Crystal record: SiGe3C2O4 (C2)

This crystal was derived from Ge2CO2 (I-4m2; itself a randomly generated crystal) by replacing 25% of the Ge by Si in an ordered pattern.

How was it computed?
We optimised the atoms and lattice with plane-wave PBE+D3(BJ) in VASP, keeping the symmetry. We then ran rSCAN (GPAW) on the result. For comparison we relaxed it with the machine-learned potential MACE-MPA-0+D3(BJ).

Computing times, on virtual CPUs of a shared server
Method | k-points | One run
PBE+D3(BJ) (VASP) | 6×6×6 | not given
rSCAN (GPAW) | 6×6×6 | 10 min on 2 CPUs
MACE-MPA-0+D3(BJ) | n/a | under 1 s on 1 CPU
One run is the wall time to compute the 10-atom cell from scratch, at fixed geometry with those k-points, plus any analysis of its bands, orbitals and charges, which differs between methods.

The formation energy's elemental references include diamond-cubic C.

What does the calculation predict?
Property | PBE+D3(BJ) | MACE-MPA-0+D3(BJ) | rSCAN
Band gap (eV) | 1.71 | n/a | 2.17
Formation energy (eV/atom) | −0.933 | −1.008 | n/a
Volume per atom (Å³) | 11.80 | 12.39 | n/a
Mean static permittivity | 8.4 | n/a | n/a
Bulk modulus (GPa) | 68 | 83 | n/a

In PBE+D3(BJ) the gap is direct in this ordered cell; the valence edge is mainly O p and C p.

What is known of its stability?
At 0 K, PBE+D3(BJ) finds no imaginary vibration at the zone centre.

Where are the atoms?
The crystal is monoclinic (C2). Its primitive cell in POSCAR format:
SiGe3C2O4
1.0
-3.0902 3.0829 0
-3.0904 -3.0832 0
1.5452 1.5416 6.1931
C O Si Ge
2 4 1 3
Direct
0.9916 0.5034 0.9925
0.5084 0.989 0.9925
0.5155 0.3553 0.6784
0.9845 0.8231 0.6784
0.004 0.1691 0.3357
0.496 0.6666 0.3357
0.75 0.6566 0.8131
0.25 0.157 0.8141
0.75 0.3407 0.1814
0.25 0.8391 0.1783